Relaxed crystal structures

Pd2PtBi (Pmma), relaxed in r2SCAN+rVV10:
{"group": "Pmma", "cell": {"a": 9.372, "b": 5.746, "c": 5.108}, "sites": [["Pd", "2a", 0, 0, 0], ["Pd", "2f", 0.25, 0.5, 0.346], ["Pd", "4h", 0, 0.2499, 0.5], ["Pt", "4k", 0.25, 0.2474, 0.8279], ["Bi", "2b", 0, 0.5, 0], ["Bi", "2e", 0.25, 0, 0.3432]]}

RhPd2Bi (Pmma), relaxed in r2SCAN+rVV10:
{"group": "Pmma", "cell": {"a": 9.31, "b": 5.92, "c": 4.779}, "sites": [["Pd", "2a", 0, 0, 0], ["Pd", "2f", 0.25, 0.5, 0.3988], ["Pd", "4h", 0, 0.2496, 0.5], ["Rh", "4k", 0.25, 0.2503, 0.8846], ["Bi", "2b", 0, 0.5, 0], ["Bi", "2e", 0.25, 0, 0.3896]]}

Pd2PtBi (Pmma), relaxed in MS2:
{"group": "Pmma", "cell": {"a": 9.313, "b": 5.718, "c": 5.105}, "sites": [["Pd", "2a", 0, 0, 0], ["Pd", "2f", 0.25, 0.5, 0.3421], ["Pd", "4h", 0, 0.2499, 0.5], ["Pt", "4k", 0.25, 0.2469, 0.8234], ["Bi", "2b", 0, 0.5, 0], ["Bi", "2e", 0.25, 0, 0.338]]}

Pd2AuBi (Pmma), relaxed in r2SCAN+rVV10:
{"group": "Pmma", "cell": {"a": 9.486, "b": 5.931, "c": 5.126}, "sites": [["Pd", "2a", 0, 0, 0], ["Pd", "2f", 0.25, 0.5, 0.3364], ["Pd", "4h", 0, 0.2484, 0.5], ["Au", "4k", 0.25, 0.2496, 0.8185], ["Bi", "2b", 0, 0.5, 0], ["Bi", "2e", 0.25, 0, 0.3317]]}

Pd2AgBi (Pmma), relaxed in r2SCAN+rVV10:
{"group": "Pmma", "cell": {"a": 9.461, "b": 5.825, "c": 5.191}, "sites": [["Pd", "2a", 0, 0, 0], ["Pd", "2f", 0.25, 0.5, 0.3215], ["Pd", "4h", 0, 0.2489, 0.5], ["Ag", "4k", 0.25, 0.2498, 0.8076], ["Bi", "2b", 0, 0.5, 0], ["Bi", "2e", 0.25, 0, 0.3228]]}
